Relaxed surfaces of BaSrZnP2 (Cmc21)

Miller indices refer to the conventional cell with roughly a = 4.3 Å, b = 16.7 Å, c = 7.6 Å. A slab's termination, or an adsorbate's site, needn't be the most stable one. Unless it was free, the lattice is the bulk crystal's, which may come from another functional.

A (100) slab (10 Ba, 20 P, 10 Sr and 10 Zn atoms), relaxed in r2SCAN+rVV10 with the first 10 atoms held:
50
Lattice="7.4269 0 0 0 16.6712 0 0 0 24.3673" pbc="T T F"
Sr 1.305 0.531 12.184
P 6.674 2.638 12.184
Ba 3.666 3.43 12.184
Zn 2.42 6.856 12.184
P 7.211 7.396 12.184
P 3.497 9.275 12.184
Zn 6.133 9.815 12.184
Ba 7.38 13.241 12.184
P 2.96 14.033 12.184
Sr 5.019 16.14 12.184
Zn 0.258 8.333 7.024
Zn 3.971 8.338 7.024
P 5.844 7.05 7.212
P 2.131 9.621 7.212
Ba 4.034 4.179 7.752
Ba 0.32 12.492 7.752
P 6.588 2.436 7.913
P 2.874 14.235 7.913
Sr 1.331 0.445 8.093
Sr 5.044 16.226 8.093
Ba 0.045 4.809 9.928
Ba 3.759 11.862 9.928
P 3.493 1.182 9.986
P 7.207 15.49 9.986
Zn 5.885 1.81 10.059
P 2.942 5.832 10.076
Sr 5.061 7.893 10.073
Sr 1.348 8.778 10.073
P 6.655 10.839 10.076
Zn 2.172 14.862 10.059
Zn 5.885 1.81 14.308
P 2.942 5.832 14.292
Sr 5.061 7.893 14.294
Sr 1.348 8.778 14.294
P 6.655 10.839 14.292
Zn 2.172 14.862 14.308
P 3.493 1.182 14.382
Ba 0.045 4.809 14.44
Ba 3.759 11.862 14.44
P 7.207 15.49 14.382
Sr 1.331 0.445 16.274
Sr 5.044 16.226 16.274
P 6.588 2.436 16.454
P 2.874 14.235 16.454
Ba 4.034 4.179 16.615
Ba 0.32 12.492 16.615
P 5.844 7.05 17.155
P 2.131 9.621 17.155
Zn 0.258 8.333 17.344
Zn 3.971 8.338 17.344

A (100) slab (16 Ba, 32 P, 16 Sr and 16 Zn atoms), relaxed in r2SCAN+rVV10 with the first 20 atoms held:
80
Lattice="7.4269 0 0 0 16.6712 0 0 0 30.7928" pbc="T T F"
P 3.497 0.939 14.326
Zn 6.133 1.479 14.326
Ba 7.38 4.905 14.326
P 2.96 5.698 14.326
Sr 5.019 7.805 14.326
Sr 1.305 8.867 14.326
P 6.674 10.974 14.326
Ba 3.666 11.766 14.326
Zn 2.42 15.192 14.326
P 7.211 15.732 14.326
Sr 1.305 0.531 16.467
P 6.674 2.638 16.467
Ba 3.666 3.43 16.467
Zn 2.42 6.856 16.467
P 7.211 7.396 16.467
P 3.497 9.275 16.467
Zn 6.133 9.815 16.467
Ba 7.38 13.241 16.467
P 2.96 14.033 16.467
Sr 5.019 16.14 16.467
Zn 0.292 8.334 7.038
Zn 4.005 8.337 7.038
P 5.878 7.056 7.238
P 2.165 9.615 7.238
Ba 4.059 4.129 7.801
Ba 0.346 12.542 7.801
P 6.667 2.435 7.906
P 2.954 14.236 7.906
Sr 1.382 0.407 8.083
Sr 5.096 16.265 8.083
P 3.531 1.332 9.908
Ba 0.107 4.825 9.906
Ba 3.82 11.847 9.906
P 7.244 15.339 9.908
Zn 5.886 1.924 10.047
Zn 2.172 14.747 10.047
P 3.01 5.824 10.14
Sr 5.105 7.912 10.101
Sr 1.392 8.759 10.101
P 6.724 10.847 10.14
Sr 1.322 0.456 12.075
Sr 5.035 16.215 12.075
P 6.722 2.634 12.185
Ba 3.684 3.508 12.22
Zn 2.432 6.793 12.234
P 7.222 7.326 12.155
P 3.509 9.345 12.155
Zn 6.145 9.878 12.234
Ba 7.398 13.163 12.22
P 3.008 14.037 12.185
P 3.509 1.009 18.638
Zn 6.145 1.543 18.558
Ba 7.398 4.827 18.573
P 3.008 5.702 18.607
P 6.722 10.97 18.607
Ba 3.684 11.844 18.573
Zn 2.432 15.128 18.558
P 7.222 15.662 18.638
Sr 5.035 7.879 18.718
Sr 1.322 8.792 18.718
Sr 1.392 0.423 20.692
P 6.724 2.512 20.653
Zn 2.172 6.411 20.746
Zn 5.886 10.26 20.746
P 3.01 14.159 20.653
Sr 5.105 16.248 20.692
Ba 3.82 3.511 20.887
P 7.244 7.004 20.884
P 3.531 9.668 20.884
Ba 0.107 13.16 20.887
Sr 5.096 7.929 22.71
Sr 1.382 8.742 22.71
P 2.954 5.901 22.886
P 6.667 10.771 22.886
Ba 0.346 4.206 22.992
Ba 4.059 12.465 22.992
P 2.165 1.279 23.555
P 5.878 15.392 23.555
Zn 0.292 -0.001 23.755
Zn 4.005 0.001 23.755
